Relaxed structures: amorphous Pr0.5Zr0.5O1.07N0.46 on 4H-SiC

The learned potential PET-MAD made the insulator by melting and quenching. DFT then relaxed each cell, the stacks only partly.

A cell of the glass alone (N17O41Pr19Zr19), relaxed in r2SCAN:
96
Lattice="11.2803 0.0962 0.0344 0.0962 11.1404 0.1605 0.0344 0.1605 12.032" pbc="T T T"
O 3.98 2.671 0.217
N 3.41 5.624 0.185
Zr 2.049 7.145 0.417
O 1.181 9.35 0.483
O 11.009 0.766 0.572
N 6.091 0.992 0.613
N 8.887 4.867 0.81
O 5.848 7.567 0.997
O 3.854 10.431 0.962
Zr 7.702 6.698 1.137
O 0.255 6.496 1.343
O 8.235 9.74 1.592
Zr 4.167 1.186 1.743
N 2.054 1.142 2.218
Pr 0.271 2.769 2.18
Zr 1.054 10.577 2.253
Pr 4.082 4.693 2.378
Pr 7.505 0.678 2.458
O 6.684 5.232 2.477
O 2.611 7.072 2.49
O 9.012 2.512 2.74
Pr 4.146 8.88 2.832
O 1.88 4.325 2.859
Zr 8.66 4.412 2.936
O 8.432 7.1 2.92
O 4.569 2.526 3.236
N 10.536 10.788 3.218
O 5.364 10.92 3.249
Zr 9.507 8.971 3.322
Zr 0.88 6.017 3.438
O 10.531 4.848 3.458
O 2.279 9.864 3.818
O 11.157 7.974 3.961
O 0.289 2.156 4.511
Pr 6.571 6.555 4.55
Pr 2.452 1.145 4.668
O 4.771 5.183 4.694
O 7.257 1.299 4.759
O 5.204 8.365 4.767
O 8.047 4.672 4.927
N 8.453 9.511 4.91
Pr 9.671 0.952 5.034
Pr 5.589 2.85 5.364
N 1.347 5.93 5.474
Pr 1.466 8.466 5.623
Pr 6.084 10.404 5.652
O 4.439 0.926 5.893
O 2.873 3.144 6.118
Pr 0.61 3.713 6.145
N 1.432 0.201 6.662
Pr 3.392 5.372 6.735
Zr 9.197 9.077 6.779
Zr 8.421 4.745 6.873
O 9.569 3.146 7.099
N 6.437 4.625 7.267
N 9.659 10.973 7.288
O 9.116 6.567 7.42
N 11.162 8.682 7.418
O 2.517 7.446 7.571
O 7.4 8.891 7.717
O 6.519 0.738 7.783
O 4.634 9.744 7.791
Pr 3.362 0.823 8.025
Zr 0.363 10.462 8.163
O 1.488 4.552 8.293
Pr 0.27 6.477 8.436
Pr 8.626 1.339 8.761
Zr 3.594 8.416 8.933
Zr 6.381 10.217 8.962
Zr 5.672 4.47 9.129
O 4.243 3.014 9.258
N 4.264 6.008 9.349
N 2.207 9.901 9.293
Pr 8.016 7.396 9.577
O 10.686 0.314 9.802
O 9.558 5.473 9.982
O 5.844 8.409 10.038
N 6.854 3.045 10.163
O 4.837 11.187 10.33
O 2.041 1.335 10.427
N 7.893 10.444 10.379
O 9.601 2.684 10.458
Pr 2.531 4.268 10.528
O 0.97 6.536 10.731
O 6.792 5.744 10.767
Zr 5.31 1.93 10.949
Zr 0.151 1.819 10.955
Zr 8.369 4.127 11.009
Zr 4.875 6.81 11.193
N 3.47 8.404 11.212
Zr 2.671 10.372 11.239
N 9.147 7.677 11.743
O 0.499 3.712 11.77
Pr 9.8 10.063 11.777
Zr 10.534 6.099 11.857
Pr 6.205 9.96 12.124

A cell of the glass alone (N17O41Pr19Zr19), relaxed in r2SCAN:
96
Lattice="11.4064 0.0431 -0.0068 0.0431 11.5427 -0.2238 -0.0068 -0.2238 11.4277" pbc="T T T"
O 0.221 9.159 -0.072
Zr 7.326 6.435 -0.009
Zr 0.205 1.609 0.078
N 4.406 1.172 0.203
N 1.772 3.108 0.302
O 11.212 5.213 0.633
O 7.205 0.605 0.693
Zr 5.532 11.224 0.976
N 5.603 6.501 1.178
O 10.077 2.227 1.315
O 4.1 4.262 1.403
O 8.747 6.847 1.378
Zr 3.011 2.096 1.557
Pr 1.28 10.074 1.69
Pr 9.147 0.189 1.867
Pr 1.737 5.172 1.946
Pr 9.384 4.309 1.994
O 3.743 10.416 2.03
N 1.279 0.969 2.083
O 2.113 7.868 2.277
O 6.606 9.845 2.341
O 6.913 3.672 2.4
Pr 4.447 8.238 2.373
O 4.927 1.157 2.806
Zr 5.394 5.119 2.854
N 10.356 9.832 2.917
Pr 8.235 8.448 3.187
O 2.4 3.177 3.304
O 8.156 1.234 3.699
O 0.294 5.605 3.744
Zr 6.329 2.164 3.9
Zr 4.267 11.191 3.92
N 3.874 6.271 4.011
Zr 1.194 1.548 4.112
O 6.612 6.595 4.078
O 5.137 3.76 4.337
N 9.519 3.903 4.35
Pr 1.549 7.404 4.505
N 4.48 9.202 4.83
N 2.478 0.181 4.861
Zr 10.549 10.266 4.895
N 10.866 0.802 5.095
O 5.657 0.612 5.281
Zr 9.215 2.006 5.373
N 8.778 9.256 5.433
Zr 11.059 4.698 5.541
Zr 5.025 7.29 5.511
O 7.231 2.844 5.649
O 1.089 3.111 5.636
Pr 3.165 4.322 5.572
Pr 7.748 5.094 5.576
O 0.732 9.21 5.684
O 1.225 5.911 6.296
Pr 6.855 10.515 6.271
O 9.68 5.967 6.458
Pr 2.784 10.243 6.625
O 10.076 3.235 6.931
O 6.657 6.928 7.023
N 8.226 0.811 7.068
N 3.97 6.399 7.082
N 4.811 3.476 7.162
Pr 9.214 7.949 7.491
Pr 0.561 1.74 7.619
Zr 6.775 2.286 7.618
O 4.964 9.861 7.771
O 7.288 4.312 7.902
N 2.719 0.796 8.041
O 10.845 11.193 8.035
Zr 5.423 5.31 8.093
Pr 1.719 6.838 8.426
O 2.058 3.68 8.488
O 7.982 9.997 8.479
Zr 3.767 2.502 8.566
O 2.082 9.283 8.742
O 5.494 1.347 8.934
O 11.016 8.22 8.858
Zr 8.969 0.195 8.976
Pr 9.362 4.064 9.062
Pr 6.188 8.594 9.194
O 11.165 5.554 9.311
O 8.022 2.021 9.429
Zr 0.307 9.984 9.601
Pr 3.671 11.067 9.657
N 11.114 2.552 9.783
O 4.842 3.909 9.865
O 5.624 6.388 9.892
O 8.314 7.241 9.938
Zr 1.042 4.109 10.234
O 10.139 11.354 10.626
N 2.394 5.871 10.707
O 1.493 11.292 10.676
O 5.193 9.618 10.96
Pr 6.39 2.345 11.147
Pr 10.533 7.041 11.059
O 7.935 4.373 11.17
Zr 4.243 5.333 11.166

A cell of the glass alone (N17O41Pr19Zr19), relaxed in r2SCAN:
96
Lattice="11.7697 -0.2155 0.2042 -0.2155 11.3136 0.2373 0.2042 0.2373 11.6489" pbc="T T T"
Pr 8.436 6.111 0.335
O 0.166 10.777 0.453
Zr 1.312 3.209 0.748
O 3.055 8.274 0.8
Zr 10.666 0.963 1.128
O 9.237 8.073 1.197
O 6.008 9.337 1.15
O 10.63 5.693 1.434
N 3.174 11.061 1.411
Zr 1.565 9.632 1.45
N 6.179 0.824 1.596
O 5.063 6.364 1.603
Zr 7.545 2.535 1.758
O 3.124 2.74 1.854
N 7.77 4.608 1.926
N 0.571 1.654 2.119
Pr 2.637 6.324 2.121
N 9.283 1.753 2.494
O 0.89 4.654 2.546
Zr 5.025 10.558 2.479
Zr 2.619 0.958 2.719
O 0.939 7.982 2.826
Zr 5.935 5.133 3.033
Pr 10.305 3.919 3.134
Pr 10.357 7.437 3.097
O 1.326 10.491 3.307
O 6.198 3.11 3.427
O 4.214 0.337 3.928
O 10.392 9.628 3.894
N 3.989 5.021 3.969
Pr 2.012 3.783 4.224
O 6.06 9.984 4.267
Pr 11.529 0.513 4.385
O 9.53 5.697 4.577
O 1.957 1.576 4.654
Pr 6.126 1.321 4.796
Zr 1.113 8.971 4.824
Pr 8.353 10.076 4.755
N 6.351 6.049 4.854
O 11.247 2.791 4.961
N 2.81 8.088 5.314
O 8.377 0.811 5.648
Pr 5.223 8.177 5.678
Zr 4.864 4.83 5.88
Zr 8.099 6.012 5.946
N 7.992 8.082 5.905
N 0.787 10.624 6.065
O 1.597 4.967 6.209
O 4.686 2.805 6.344
Pr 3.031 0.564 6.447
N 0.109 7.898 6.551
Zr 2.104 6.757 6.81
Pr 0.064 3.227 6.885
O 5.648 0.583 7.037
O 6.643 4.501 7.104
O 9.532 10.116 7.06
N 4.117 6.206 7.24
Zr 8.902 0.653 7.623
Zr 11.464 9.554 7.691
O 1.908 2.052 7.791
O 10.413 4.582 7.912
O 6.114 8.576 7.898
Zr 8.226 8.592 7.887
O 8.364 6.547 8.029
Zr 5.905 2.549 8.122
O 3.521 9.95 8.063
O 7.856 2.235 8.376
Zr 10.895 6.429 8.428
N 10.587 1.407 8.474
Zr 5.364 10.403 8.712
Pr 6.01 6.134 8.874
N 1.135 6.601 8.947
O 10.08 8.328 9.03
O 7.652 10.502 8.996
O 0.664 10.202 9.227
O 5.174 3.839 9.508
O 5.625 0.983 9.636
Pr 2.923 4.834 9.604
Pr 0.936 1.247 9.722
Pr 9.61 3.207 9.892
Pr 2.608 8.636 9.901
O 4.2 6.843 10.269
O 10.289 5.683 10.363
O 4.833 9.592 10.446
N 2.524 2.721 10.748
O 6.926 7.338 10.727
Pr 10.572 9.435 11.157
Zr 0.268 6.399 11.259
O 7.883 2.525 11.371
Pr 7.206 11.387 11.437
Pr 4.571 2.073 11.527
N 11.415 2.657 11.496
O 0.737 8.344 11.56
N 1.941 5.439 11.69
Zr 5.316 8.027 11.747
O 9.459 11.347 11.714

A cell of the glass alone (N17O41Pr19Zr19), relaxed in r2SCAN:
96
Lattice="11.6577 -0.0063 -0.2498 -0.0063 11.6439 0.2408 -0.2498 0.2408 11.5538" pbc="T T T"
N 10.221 2.354 -0.128
Pr 9.374 7.777 0.121
Zr 10.433 0.306 0.16
O 2.68 9.245 0.226
Zr 6.128 7.723 0.397
Pr 7.006 4.7 0.926
O 4.83 6.048 0.997
N 1.102 4.602 1.218
Zr 0.909 9.569 1.201
O 10.463 9.712 1.228
N 5.601 2.803 1.642
O 10.435 6.649 1.831
O 5.648 9.1 1.837
O 9.388 0.29 1.945
Pr 3.532 4.096 1.857
O 7.58 6.886 1.936
O 1.378 7.626 2.008
Pr 7.003 11.056 1.991
O 8.423 4.246 2.742
Zr 0.632 5.856 2.746
N 0.955 10.358 3.039
Zr 10.168 10.248 3.201
Zr 9.18 5.995 3.276
Pr 9.472 2.212 3.356
O 8.272 9.595 3.359
Zr 5.475 1.832 3.548
O 3.332 2.39 3.518
O 7.476 1.165 3.692
Pr 6.351 8.068 3.741
O 5.117 11.46 3.71
O 2.434 5.431 3.861
Pr 1.797 0.609 3.997
N 10.968 5.319 4.095
O 10.918 0.258 4.153
O 5.17 6.153 4.351
O 3.474 8.457 4.386
Zr 1.287 8.939 4.566
O 8.114 6.721 4.813
N 10.843 9.108 4.872
Zr 3.363 6.585 5.276
N 5.741 2.769 5.372
O 9.374 2.469 5.644
Pr 4.442 10.197 5.618
Pr 3.252 3.104 5.846
Pr 6.451 5.015 5.755
O 3.601 0.658 5.896
O 1.139 1.707 5.861
N 1.473 7.361 6.01
O 6.432 9.083 6.007
N 1.686 10.306 6.023
Zr 11.06 10.784 6.124
Pr 7.624 1.168 6.162
Zr -0.056 6.016 6.186
Pr 8.682 8.502 6.461
O 9.13 10.887 6.531
O 4.046 5.222 6.733
N 0.982 4.514 6.928
Pr 11.191 2.738 7.167
O 3.849 8.268 7.207
Zr 2.186 0.491 7.345
O 10.216 6.649 7.399
O 7.085 6.446 7.476
Zr 1.981 8.69 7.734
O 0.043 0.385 7.908
O 11.388 9.23 7.857
N 2.672 2.211 8.302
O 7.323 1.026 8.506
O 9.225 3.318 8.487
Pr 5.854 8.107 8.501
Pr 2.434 4.781 8.694
O 8.024 9.181 8.752
N 2.31 10.472 8.94
Pr 8.296 5.453 9.104
Zr 11.247 7.385 9.075
N 1.59 7.104 9.26
O 5.477 10.45 9.278
Zr 11.264 10.714 9.472
O 0.519 3.701 9.778
Zr 7.434 10.817 9.835
Zr 8.426 2.152 9.859
N 9.511 11.64 10.108
O 7.133 3.67 10.405
N 10.242 6.104 10.367
Zr 3.713 10.355 10.394
Pr 1.847 1.824 10.477
O 4.422 8.301 10.516
O 11.195 8.879 10.537
N 7.071 6.791 10.711
Pr 5.212 2.281 10.948
O 3.762 0.494 11.042
O 3.236 3.663 11.06
Zr 11.111 4.346 11.061
O 7.121 0.797 11.17
O 7.276 9.63 11.531
N 0.375 11.59 11.481
Pr 2.533 7.245 11.606

A cell of the glass alone (N17O41Pr19Zr19), relaxed in r2SCAN:
96
Lattice="11.746 0.0744 -0.3596 0.0744 11.6786 0.2068 -0.3596 0.2068 11.4516" pbc="T T T"
O 9.381 2.517 0.213
O 0.887 2.944 0.259
Zr 4.805 9.039 0.445
O 3.307 1.424 0.493
O 8.292 8.868 0.499
N 5.719 10.885 0.732
O 11.291 7.614 1.069
O 7.894 5.784 1.177
O 5.809 7.477 1.165
Pr 1.017 9.685 1.18
Pr 9.881 4.47 1.416
Zr 1.838 4.551 1.443
O 8.213 11.603 1.541
Pr 5.615 5.074 1.558
O 3.284 9.255 1.635
Pr 10.239 0.863 1.778
O 1.291 0.265 2.036
N 3.432 5.64 2.196
Zr 3.06 1.215 2.434
Pr 7.934 7.757 2.482
N 0.354 4.979 2.647
Zr 6.392 11.385 2.649
O 10.192 2.778 3.024
O 2.454 3.027 2.991
O 9.764 6.488 3.318
N 1.025 8.832 3.288
N 4.823 0.786 3.382
Zr 0.131 6.994 3.446
O 6.353 9.524 3.404
O 5.366 4.107 3.802
Pr 3.382 8.362 3.79
O 10.592 11.437 4.067
O 7.508 0.191 4.184
Zr 3.549 5.079 4.18
Pr 0.488 3.112 4.504
O 1.93 6.612 4.528
O 4.607 6.602 4.944
Pr 6.103 2.262 5.021
O 11.334 7.79 5.035
N 7.834 7.728 5.183
Pr 0.474 9.938 5.221
O 2.83 10.048 5.245
Zr 9.197 0.433 5.296
O 11.048 4.757 5.449
Zr 9.572 6.613 5.403
Zr 7.162 9.634 5.367
O 2.304 4.292 5.647
O 10.895 1.759 5.908
N 2.041 1.16 6.169
Zr 3.687 11.401 6.445
N 8.143 1.889 6.469
Zr 9.6 3.452 6.453
N 8.507 5.184 6.514
Pr 6.229 6.135 6.562
N 8.695 10.507 6.573
O 4.981 1.209 6.726
Pr 1.068 6.224 6.687
N 5.636 9.926 6.692
O 5.3 4.029 7.077
Pr 3.162 3.016 7.396
O 10.46 6.997 7.386
Zr 0.553 0.84 7.484
N 0.239 10.498 7.883
Pr 6.986 11.701 7.948
O 2.153 7.871 8.085
Pr 9.986 9.413 8.34
N 10.164 3.707 8.376
Zr 4.771 9.086 8.435
N 3.372 10.76 8.361
O 1.731 4.74 8.501
Zr 9.302 5.698 8.542
O 5.203 7.126 8.474
O 7.394 5.555 8.997
Zr 1.715 9.618 9.098
N 0.823 1.964 9.232
Pr 6.108 3.576 9.276
O 4.073 2.698 9.472
O 8.736 11.048 9.61
O 9.275 7.537 9.738
O 6.761 1.274 9.783
Pr 9.371 1.699 9.756
Pr 3.153 6.249 9.77
Zr 0.297 4.041 9.854
N 6.011 9.734 9.867
Pr 4.128 0.538 10.13
O 3.413 8.572 10.277
O 0.158 8.819 10.336
O 10.324 5.254 10.408
Pr 6.941 7.261 10.517
O 5.108 5.222 10.733
Zr 11.189 7.128 10.744
O 1.961 11.067 10.778
N 1.14 5.797 11.03
O 10.901 0.44 11.094
Zr 1 1.189 11.151
Zr 7.35 10.805 11.216

A cell of the glass alone (N17O41Pr19Zr19), relaxed in r2SCAN:
96
Lattice="11.4214 0.1245 0.3226 0.1245 11.6954 -0.1145 0.3226 -0.1145 11.691" pbc="T T T"
Zr 0.407 9.055 0.103
O 2.11 10.242 0.09
Zr 4.875 3.828 0.216
O 10.663 7.334 0.236
Zr 9.301 11.058 0.214
Pr 5.844 7.138 0.443
Zr 9.168 6.149 0.8
Zr 5.722 10.798 0.84
N 1.22 1.36 0.99
O 0.875 4.263 1.05
Pr 8.055 2.827 1.152
O 1.616 7.857 1.395
O 5.033 9.047 1.529
O 4.015 11.664 1.669
N 5.884 5.011 1.8
N 10.536 10.27 1.768
N 7.892 7.369 2.003
Zr 1.786 2.895 2.106
N 3.982 2.917 2.076
O 6.462 0.597 2.306
N 8.856 4.78 2.305
Pr 2.79 9.548 2.337
N 9.172 1.749 2.967
Zr 7.358 5.831 3.238
Zr 4.636 1.281 3.302
Zr 4.596 4.426 3.384
Pr 9.181 8.992 3.373
Pr 11.068 0.343 3.566
O 0.49 2.548 3.571
O 2.849 1.01 4.085
Zr 7.819 0.898 4.19
Pr 9.829 3.706 4.172
O 5.207 6.385 4.216
O 2.783 4.566 4.269
O 1.089 9.871 4.339
O 5.573 3.054 4.401
O 3.949 9.459 4.417
N 9.125 11.101 4.54
Zr 5.416 8.28 4.932
O 7.215 8.928 4.923
O 5.722 0.449 5.113
N 8.099 5.332 5.108
O 10.05 8.218 5.338
Pr 1.734 2.708 5.583
O 8.415 2.241 5.672
Pr 2.688 11.061 5.724
Zr 0.342 8.775 5.936
O 0.204 0.837 5.954
Pr 3.077 6.015 6.131
O 0.996 6.995 6.232
N 10.821 4.059 6.521
Pr 6.868 3.846 6.575
Pr 9.621 6.231 6.615
Pr 8.515 10.132 6.689
O 4.931 7.723 6.786
O 3.404 1.463 6.956
Zr 5.213 0.503 7.084
Zr 10.123 2.161 7.161
N 2.217 4.296 7.24
O 1.525 9.864 7.337
O 4.334 10.529 7.407
O 4.951 5.168 7.752
O 10.361 9.247 7.776
O 9.286 0.389 8.021
O 5.819 2.15 8.056
O 7.603 5.657 8.105
O 6.862 11.192 8.13
Zr 0.391 4.31 8.171
O 8.505 3.15 8.333
Zr 5.992 6.881 8.252
O 7.563 8.409 8.33
Pr 3.697 3.243 8.698
N 11.335 2.458 8.853
O 10.258 5.846 8.937
Pr 11.481 11.489 8.863
Pr 3.079 9.605 9.316
Pr 7.673 1.328 9.523
Zr 6.47 9.814 9.609
Pr 9.732 8.091 9.737
O 2.065 0.169 9.829
Zr 8.413 4.596 9.788
O 5.316 8.012 9.813
O 1.532 4.237 9.922
O 1.759 7.914 10.137
N 10.857 9.993 10.641
N 5.089 10.909 10.709
N 6.968 3.441 10.818
O 8.14 6.439 10.896
O 3.945 2.312 10.961
N 7.732 10.013 11.224
N 9.476 1.146 11.309
Pr 11.636 2.636 11.304
O 9.747 4.229 11.318
O 4.389 5.419 11.293
Pr 2.044 5.966 11.426
Zr 3.079 0.442 11.554

A periodic stack with two interfaces, and hydrogen caps where the channel is cut (C120H24N20O45Pr18Si120Zr18), relaxed in r2SCAN:
365
Lattice="9.2284 5.328 0 -9.2284 5.328 0 0 0 46.0639" pbc="T T T"
Si -1.514 2.623 0.004
Si -1.5 8.008 0.035
Si 0.016 10.594 0.043
Si 0.012 5.332 0.387
C -3.056 1.768 0.603
C 0.028 1.757 0.622
C -4.576 4.446 0.58
C -1.53 4.423 0.621
C 1.567 4.429 0.591
C 4.641 4.434 0.6
C -6.123 7.108 0.588
C -3.054 7.119 0.623
C 0.047 7.108 0.642
C 3.11 7.1 0.601
C 1.582 9.735 0.59
C -1.517 9.758 0.685
Si 0.006 1.766 2.505
Si -4.612 4.443 2.48
Si -1.547 4.433 2.55
Si 1.549 4.434 2.544
Si 4.624 4.44 2.489
Si 7.687 4.441 2.528
Si -6.148 7.1 2.484
Si -3.083 7.11 2.501
Si 3.087 7.109 2.485
Si 6.154 7.097 2.491
Si 1.553 9.757 2.484
Si 0.012 7.114 2.551
C -1.538 0.888 3.142
C 1.538 0.888 3.142
C -6.152 3.552 3.142
C -3.076 3.552 3.142
C 0 3.552 3.142
C 3.076 3.552 3.142
C 6.152 3.552 3.142
C -4.614 6.216 3.142
C -1.538 6.216 3.142
C 1.538 6.216 3.142
C 4.614 6.216 3.142
C 0 8.88 3.142
Si -1.538 0.888 5.036
Si 1.538 0.888 5.036
Si -6.152 3.552 5.036
Si -3.076 3.552 5.036
Si 0 3.552 5.036
Si 3.076 3.552 5.036
Si 6.152 3.552 5.036
Si -4.614 6.216 5.036
Si -1.538 6.216 5.036
Si 1.538 6.216 5.036
Si 4.614 6.216 5.036
Si 0 8.88 5.036
C -3.076 1.776 5.666
C 0 1.776 5.666
C 3.076 1.776 5.666
C -7.69 4.44 5.666
C -4.614 4.44 5.666
C -1.538 4.44 5.666
C 1.538 4.44 5.666
C 4.614 4.44 5.666
C 7.69 4.44 5.666
C -3.076 7.104 5.666
C 0 7.104 5.666
C 3.076 7.104 5.666
Si -3.076 1.776 7.554
Si 0 1.776 7.554
Si 3.076 1.776 7.554
Si -7.69 4.44 7.554
Si -4.614 4.44 7.554
Si -1.538 4.44 7.554
Si 1.538 4.44 7.554
Si 4.614 4.44 7.554
Si 7.69 4.44 7.554
Si -3.076 7.104 7.554
Si 0 7.104 7.554
Si 3.076 7.104 7.554
C 0 0 8.178
C -4.614 2.664 8.178
C -1.538 2.664 8.178
C 1.538 2.664 8.178
C 4.614 2.664 8.178
C -6.152 5.328 8.178
C -3.076 5.328 8.178
C 0 5.328 8.178
C 3.076 5.328 8.178
C 6.152 5.328 8.178
C -1.538 7.992 8.178
C 1.538 7.992 8.178
Si 0 0 10.071
Si -4.614 2.664 10.071
Si -1.538 2.664 10.071
Si 1.538 2.664 10.071
Si 4.614 2.664 10.071
Si -6.152 5.328 10.071
Si -3.076 5.328 10.071
Si 0 5.328 10.071
Si 3.076 5.328 10.071
Si 6.152 5.328 10.071
Si -1.538 7.992 10.071
Si 1.538 7.992 10.071
C -3.076 1.776 10.702
C 0 1.776 10.702
C 3.076 1.776 10.702
C -7.69 4.44 10.702
C -4.614 4.44 10.702
C -1.538 4.44 10.702
C 1.538 4.44 10.702
C 4.614 4.44 10.702
C 7.69 4.44 10.702
C -3.076 7.104 10.702
C 0 7.104 10.702
C 3.076 7.104 10.702
H -3.076 1.776 11.772
H 0 1.776 11.772
H 3.076 1.776 11.772
H -7.69 4.44 11.772
H -4.614 4.44 11.772
H -1.538 4.44 11.772
H 1.538 4.44 11.772
H 4.614 4.44 11.772
H 7.69 4.44 11.772
H -3.076 7.104 11.772
H 0 7.104 11.772
H 3.076 7.104 11.772
H -3.076 1.776 15.632
H 0 1.776 15.632
H 3.076 1.776 15.632
H -7.69 4.44 15.632
H -4.614 4.44 15.632
H -1.538 4.44 15.632
H 1.538 4.44 15.632
H 4.614 4.44 15.632
H 7.69 4.44 15.632
H -3.076 7.104 15.632
H 0 7.104 15.632
H 3.076 7.104 15.632
C -3.076 1.776 16.702
C 0 1.776 16.702
C 3.076 1.776 16.702
C -7.69 4.44 16.702
C -4.614 4.44 16.702
C -1.538 4.44 16.702
C 1.538 4.44 16.702
C 4.614 4.44 16.702
C 7.69 4.44 16.702
C -3.076 7.104 16.702
C 0 7.104 16.702
C 3.076 7.104 16.702
Si 0 0 17.333
Si -4.614 2.664 17.333
Si -1.538 2.664 17.333
Si 1.538 2.664 17.333
Si 4.614 2.664 17.333
Si -6.152 5.328 17.333
Si -3.076 5.328 17.333
Si 0 5.328 17.333
Si 3.076 5.328 17.333
Si 6.152 5.328 17.333
Si -1.538 7.992 17.333
Si 1.538 7.992 17.333
C 0 0 19.227
C -4.614 2.664 19.227
C -1.538 2.664 19.227
C 1.538 2.664 19.227
C 4.614 2.664 19.227
C -6.152 5.328 19.227
C -3.076 5.328 19.227
C 0 5.328 19.227
C 3.076 5.328 19.227
C 6.152 5.328 19.227
C -1.538 7.992 19.227
C 1.538 7.992 19.227
Si -3.076 1.776 19.85
Si 0 1.776 19.85
Si 3.076 1.776 19.85
Si -7.69 4.44 19.85
Si -4.614 4.44 19.85
Si -1.538 4.44 19.85
Si 1.538 4.44 19.85
Si 4.614 4.44 19.85
Si 7.69 4.44 19.85
Si -3.076 7.104 19.85
Si 0 7.104 19.85
Si 3.076 7.104 19.85
C -3.076 1.776 21.738
C 0 1.776 21.738
C 3.076 1.776 21.738
C -7.69 4.44 21.738
C -4.614 4.44 21.738
C -1.538 4.44 21.738
C 1.538 4.44 21.738
C 4.614 4.44 21.738
C 7.69 4.44 21.738
C -3.076 7.104 21.738
C 0 7.104 21.738
C 3.076 7.104 21.738
Si -1.538 0.888 22.368
Si 1.538 0.888 22.368
Si -6.152 3.552 22.368
Si -3.076 3.552 22.368
Si 0 3.552 22.368
Si 3.076 3.552 22.368
Si 6.152 3.552 22.368
Si -4.614 6.216 22.368
Si -1.538 6.216 22.368
Si 1.538 6.216 22.368
Si 4.614 6.216 22.368
Si 0 8.88 22.368
C -1.538 0.888 24.262
C 1.538 0.888 24.262
C -6.152 3.552 24.262
C -3.076 3.552 24.262
C 0 3.552 24.262
C 3.076 3.552 24.262
C 6.152 3.552 24.262
C -4.614 6.216 24.262
C -1.538 6.216 24.262
C 1.538 6.216 24.262
C 4.614 6.216 24.262
C 0 8.88 24.262
Si -4.616 4.451 24.85
Si 3.064 7.105 24.843
Si 0.001 1.778 24.921
Si 3.069 1.78 24.902
Si -7.702 4.449 24.902
Si -1.536 4.438 24.92
Si 1.532 4.435 24.921
Si 4.603 4.434 24.9
Si 7.688 4.439 24.923
Si -3.076 7.098 24.911
Si -0.015 7.103 24.882
Si 6.164 7.092 24.866
C -0.05 7.095 26.743
C -0.011 1.777 26.798
C 3.061 1.786 26.787
C -4.64 4.449 26.779
C -1.565 4.421 26.812
C 4.559 4.448 26.773
C 7.67 4.444 26.82
C -7.715 4.455 26.795
C 1.509 4.456 26.825
C -3.112 7.082 26.801
C 3.029 7.135 26.773
C 6.146 7.072 26.794
Si 4.612 7.983 27
Si 4.596 2.686 27.398
Si -0.043 5.338 27.432
Si -6.184 5.352 27.403
Si -1.585 7.984 27.417
Si 1.433 8.008 27.356
Si -0.019 0.019 27.493
Si -1.536 2.633 27.504
Si 1.517 2.673 27.458
Si -3.094 5.295 27.491
Si 6.093 5.273 27.454
Si 3.035 5.361 27.452
O 4.652 2.745 29.048
O 3.003 5.65 29.035
O -1.586 7.894 29.038
O 1.3 7.949 28.99
O 0.082 0.058 29.118
O 1.595 2.632 29.08
O 5.976 5.194 29.05
O -6.087 5.357 29.058
O -0.171 5.427 29.08
N -1.577 2.545 29.192
N -3.209 5.155 29.21
Zr -1.632 4.24 30.2
Pr 3.289 8.255 30.17
Zr 1.719 1.064 30.412
Zr -4.288 6.573 30.371
Zr -0.193 7.304 30.372
Pr 7.327 5.899 30.728
Pr 3.918 4.481 30.777
O 4.691 6.827 31.162
N 3.263 1.978 31.452
O -0.631 5.72 31.649
O -0.958 8.783 31.579
N -6.452 4.615 31.686
O 1.417 7.631 31.733
N 0.258 0.799 31.869
O -2.244 3.448 31.977
N -3.282 6.642 32.165
O 5.77 4.496 32.257
Zr 0.818 9.637 32.66
O 2.675 4.813 32.859
Zr -5.612 5.764 33.08
Zr -2.434 8.408 33.216
Zr -2.396 5.111 33.326
Pr 5.109 7.561 33.272
Pr 0.853 6.088 33.423
Pr -0.017 1.951 33.964
N -4.176 4.485 33.961
O -2.215 1.407 34.132
N -0.57 9.157 34.218
O -0.513 4.284 34.3
N -7.287 5.545 34.309
Zr 3.659 4.354 34.561
O -1.878 6.678 34.639
N 5.424 3.391 34.977
N 4.072 6.296 35.23
O 2.206 3.483 35.647
O 1.163 6.575 35.844
Pr 6.385 5.624 36.011
Zr 0.091 9.609 36.061
N -0.152 1.008 36.33
Pr -6.505 6.608 36.435
Zr -2.702 7.33 36.443
Zr 2.818 7.312 36.531
Pr 0.074 4.603 36.561
O -4.317 6.337 37.14
O 1.956 9.23 37.081
N -1.635 9.064 37.185
O -1.404 6.056 37.528
O -2.689 1.559 37.998
Zr -0.694 1.591 38.245
O 3.232 6.545 38.233
O 5.119 3.313 38.741
N 0.158 3.456 38.803
N -6.999 6.517 38.839
Zr -7.63 4.634 39.105
Zr 6.945 4.099 39.373
N 8.8 5.342 39.538
Pr -4.649 6.28 39.648
Pr -4.268 2.571 39.66
Pr 3.511 4.675 39.706
Pr -1.022 5.445 39.793
O -3.001 4.514 40.001
N -6.084 4.032 40.14
O -1.961 7.785 40.402
Zr 1.192 2.183 40.556
O 5.596 5.314 40.556
N 2.705 3.215 41.438
O 2.71 6.112 41.542
O -0.38 2.858 41.828
O -4.212 2.652 41.877
O -4.446 6.234 42.032
N -7.651 6.091 42.055
O -0.92 5.662 42.185
Pr -6.342 3.69 42.697
Pr -2.517 3.908 42.742
Pr -2.456 7.372 42.819
Pr 1.304 4.962 42.893
Pr 4.777 5.939 42.893
Zr -6.011 7.143 43.002
Zr 0.119 1.502 43.38
N 1.548 2.664 44.269
O 1.628 7.844 44.319
O -4.557 7.967 44.343
O -1.446 2.648 44.422
O -4.583 2.675 44.358
O 3.069 5.287 44.411
O 6.269 5.264 44.42
O -6.079 5.383 44.367
O -2.876 5.442 44.41
O -1.309 8.016 44.524
O -0.022 10.553 44.494
Si 1.594 7.961 45.937
Si 1.562 2.635 45.998
Si -4.584 2.664 45.994
Si -6.119 5.327 46.009
Si 3.128 5.339 46.037
Si 6.209 5.302 46.029
Si -3.049 5.371 46.023
Si -4.578 8.001 45.998
